Relaxed surfaces of TaTi3O8 (P-4m2)

Miller indices refer to the conventional cell with roughly a = 3.9 Å, c = 9.7 Å. A slab's termination, or an adsorbate's site, needn't be the most stable one. Unless it was free, the lattice is the bulk crystal's, which may come from another functional.

A (101) slab (24 O, 3 Ta and 9 Ti atoms, net moment 1.8 μB), relaxed in r2SCAN with the first 12 atoms held:
36
Lattice="3.8529 0 0 0 10.3497 0 0 0 24.4452" pbc="T T F"
O 1.926 0.467 11.033
O 0 5.625 11.026
Ti 1.926 2.306 11.77
Ta 0 7.481 11.77
O 0 2.653 11.91
O 1.926 7.84 11.915
O 1.926 4.145 12.508
O 0 9.337 12.515
Ti 0 4.411 12.615
Ti 1.926 9.834 12.714
O 1.926 1.242 13.419
O 0 6.405 13.414
O 0 7.153 7.434
O 1.926 2.035 7.527
O 0 4.146 8.143
O 1.926 9.306 8.068
Ta 0 8.829 8.235
Ti 1.926 3.668 8.323
O 0 0.419 8.853
O 1.926 5.653 8.898
Ti 0 5.871 8.924
Ti 1.926 0.928 9.016
O 0 7.947 9.848
O 1.926 2.736 9.874
O 0 4.161 14.537
O 1.926 9.318 14.581
Ta 0 6.019 15.449
Ti 1.926 0.897 15.45
O 0 1.215 15.509
O 1.926 6.407 15.498
Ti 0 3.115 16.065
O 1.926 2.697 16.204
Ti 1.926 8.482 16.152
O 0 7.87 16.264
O 0 4.826 16.899
O 1.926 10.054 16.95

A (100) slab (24 O, 3 Ta and 9 Ti atoms, net moment 0.8 μB), relaxed in r2SCAN with the first 12 atoms held:
36
Lattice="3.8529 0 0 0 9.6058 0 0 0 24.5322" pbc="T T F"
Ta 0 0 11.303
O 1.926 0.387 11.303
O 0 2 11.303
Ti 1.926 2.535 11.303
O 1.926 4.429 11.303
O 0 7.606 11.303
O 1.926 2.822 13.229
Ti 1.926 4.803 13.229
O 0 5.177 13.229
O 1.926 6.784 13.229
Ti 0 7.071 13.229
O 0 9.219 13.229
O 1.926 0.284 7.138
O 0 1.984 7.197
O 1.926 4.27 7.447
O 0 7.665 7.441
Ta 0 9.52 7.503
Ti 1.926 2.507 7.571
Ti 1.926 4.828 9.271
Ti 0 7.015 9.291
O 0 9.37 9.335
O 1.926 2.685 9.353
O 0 5.13 9.393
O 1.926 6.795 9.367
O 1.926 4.534 15.142
O 0 7.525 15.117
O 1.926 0.404 15.164
O 0 1.994 15.201
Ti 1.926 2.514 15.249
Ta 0 0.009 15.252
Ti 1.926 4.811 16.941
Ti 0 7.153 16.93
O 1.926 2.988 17.033
O 0 9.044 17.042
O 1.926 6.845 17.231
O 0 5.19 17.275

A (201) slab (48 O, 6 Ta and 18 Ti atoms, net moment 2.7 μB), relaxed in r2SCAN with the first 30 atoms held:
72
Lattice="3.8529 0 0 0 19.5942 0 0 0 26.5501" pbc="T T F"
O 1.926 15.691 11.066
Ti 0 15.972 11.122
O 0 6.7 11.228
O 0 18.078 11.545
Ta 0 8.661 11.621
O 1.926 9.04 11.697
O 0 10.621 12.014
Ti 1.926 11.146 12.119
O 1.926 1.63 12.176
O 1.926 13.003 12.492
Ti 1.926 3.573 12.565
O 0 3.939 12.639
O 1.926 5.515 12.955
Ti 0 5.797 13.011
O 0 16.118 13.117
O 0 7.902 13.434
Ta 0 18.079 13.51
O 1.926 18.458 13.586
O 0 0.445 13.903
Ti 1.926 0.97 14.008
O 1.926 11.048 14.065
O 1.926 2.827 14.381
Ti 1.926 12.991 14.454
O 0 13.358 14.528
O 1.926 14.934 14.844
Ti 0 15.215 14.9
O 0 5.942 15.005
O 0 17.321 15.322
Ta 0 7.903 15.399
O 1.926 8.283 15.475
O 0 7.573 7.414
O 1.926 9.797 7.607
Ta 0 9.362 7.885
O 0 11.449 7.983
O 1.926 2.511 8.451
Ti 1.926 11.883 8.453
O 0 4.715 8.658
O 1.926 13.628 8.69
Ti 1.926 4.265 8.932
O 1.926 6.336 9.125
Ti 0 6.553 9.107
O 0 16.9 9.349
O 0 8.828 9.645
O 1.926 19.141 9.562
Ta 0 18.692 9.789
O 0 1.131 10.055
Ti 1.926 1.683 10.115
O 1.926 11.688 10.237
O 1.926 3.635 10.624
Ti 1.926 13.793 10.591
O 0 14.104 10.767
O 0 9.872 15.789
O 1.926 0.812 15.933
Ti 1.926 10.343 15.978
O 1.926 12.343 16.275
Ti 1.926 2.901 16.447
O 0 3.236 16.443
Ti 0 5.246 16.72
O 0 15.291 16.849
O 1.926 4.805 16.913
O 0 7.051 17.134
Ta 0 17.301 17.406
O 1.926 17.696 17.372
Ti 1.926 0.276 17.625
O 1.926 10.451 17.815
O 0 19.276 17.852
O 1.926 1.971 18.122
Ti 1.926 12.258 18.093
O 0 12.561 18.495
Ti 0 14.547 18.543
O 1.926 14.194 18.785
O 0 16.392 19.044

A (112) slab (40 O, 5 Ta and 15 Ti atoms, net moment 3.3 μB), relaxed in r2SCAN:
60
Lattice="5.4488 0 0 0 11.0436 0 0 0 26.3796" pbc="T T F"
O 5.344 1.344 7.545
O 5.315 6.848 7.512
O 4.237 9.664 7.526
O 4.184 4.061 7.551
Ti 5.277 2.844 8.547
Ti 4.296 5.529 8.528
Ta 5.268 8.417 8.518
Ti 4.32 0.175 8.591
O 0.061 4.773 9.546
O 4.123 2.012 9.593
O 4.065 7.597 9.614
O 0.07 10.281 9.558
O 1.41 2.643 9.732
O 1.39 8.155 9.708
O 2.726 10.966 9.697
O 2.747 5.434 9.79
Ti 2.674 1.495 10.82
Ti 1.457 4.187 10.814
Ta 2.588 7.103 10.862
Ti 1.444 10.004 10.95
O 1.286 0.661 11.848
O 2.764 3.29 11.808
O 1.269 6.083 11.812
O 2.716 8.841 11.829
O 4.012 1.125 12.189
O 0.031 3.927 12.229
O 3.981 6.685 12.215
O 5.435 9.475 12.201
Ti 4.126 2.767 13.11
Ti 5.436 0.145 13.19
Ta 5.325 5.667 13.19
Ti 4.126 8.567 13.27
O 5.435 1.859 14.179
O 3.981 4.648 14.164
O 0.031 7.406 14.15
O 4.012 10.209 14.191
O 1.286 10.673 14.532
O 2.716 2.492 14.551
O 1.269 5.25 14.568
O 2.764 8.044 14.571
Ti 1.444 1.33 15.429
Ta 2.588 4.231 15.518
Ti 1.457 7.147 15.566
Ti 2.674 9.839 15.56
O 2.747 5.899 16.589
O 1.41 8.691 16.647
O 2.726 0.367 16.682
O 1.39 3.179 16.672
O 0.07 1.052 16.821
O 4.065 3.737 16.766
O 0.061 6.561 16.834
O 4.123 9.322 16.787
Ti 4.32 0.115 17.789
Ti 5.277 8.489 17.833
Ta 5.268 2.917 17.861
Ti 4.296 5.805 17.852
O 4.184 7.273 18.829
O 5.344 9.99 18.835
O 4.237 1.67 18.854
O 5.315 4.485 18.867

A (100) slab (48 O, 6 Ta and 18 Ti atoms, net moment 2.6 μB), relaxed in r2SCAN:
72
Lattice="3.8529 0 0 0 19.2116 0 0 0 26.4587" pbc="T T F"
O 0 5.164 7.178
O 1.926 6.825 7.214
O 0 9.002 7.31
O 1.926 2.992 7.37
Ti 1.926 4.832 7.538
Ti 0 7.097 7.527
Ti 1.926 2.514 9.116
Ta 0 9.588 9.072
O 1.926 0.343 9.234
O 0 1.988 9.225
O 1.926 9.986 9.195
O 0 11.613 9.227
O 1.926 4.502 9.318
O 0 7.533 9.319
O 1.926 13.875 9.437
O 0 17.352 9.459
Ti 1.926 12.11 9.621
Ta 0 19.205 9.627
O 0 9.237 11.12
O 1.926 2.82 11.199
Ti 1.926 14.433 11.238
Ti 1.926 4.81 11.324
O 0 5.172 11.262
O 1.926 6.794 11.266
Ti 0 7.062 11.31
Ti 0 16.667 11.275
O 1.926 12.323 11.369
O 0 14.774 11.372
O 1.926 16.409 11.364
O 0 19.003 11.428
Ti 1.926 2.512 13.038
Ta 0 9.636 12.974
O 1.926 9.998 13.092
O 0 2.01 13.177
O 1.926 4.379 13.19
O 0 7.682 13.186
O 0 11.615 13.282
O 1.926 13.985 13.269
O 0 17.288 13.273
O 1.926 0.392 13.367
Ti 1.926 12.118 13.42
Ta 0 0.03 13.485
O 0 9.397 15.03
O 1.926 2.718 15.09
O 0 5.168 15.087
O 1.926 6.803 15.095
Ti 1.926 14.416 15.134
Ti 0 16.668 15.149
Ti 1.926 4.827 15.221
Ti 0 7.061 15.184
O 0 14.777 15.196
O 1.926 16.4 15.193
O 1.926 12.426 15.26
O 0 18.843 15.339
Ti 1.926 2.504 16.838
Ta 0 9.599 16.832
O 1.926 4.269 17.022
O 0 7.746 17
O 1.926 14.108 17.14
O 0 17.138 17.14
O 0 2.007 17.231
O 1.926 9.948 17.225
O 0 11.594 17.234
O 1.926 0.38 17.263
Ti 1.926 12.119 17.343
Ta 0 19.194 17.386
Ti 1.926 14.438 18.92
Ti 0 16.703 18.932
O 1.926 12.598 19.089
O 0 18.608 19.149
O 1.926 16.431 19.245
O 0 14.77 19.281
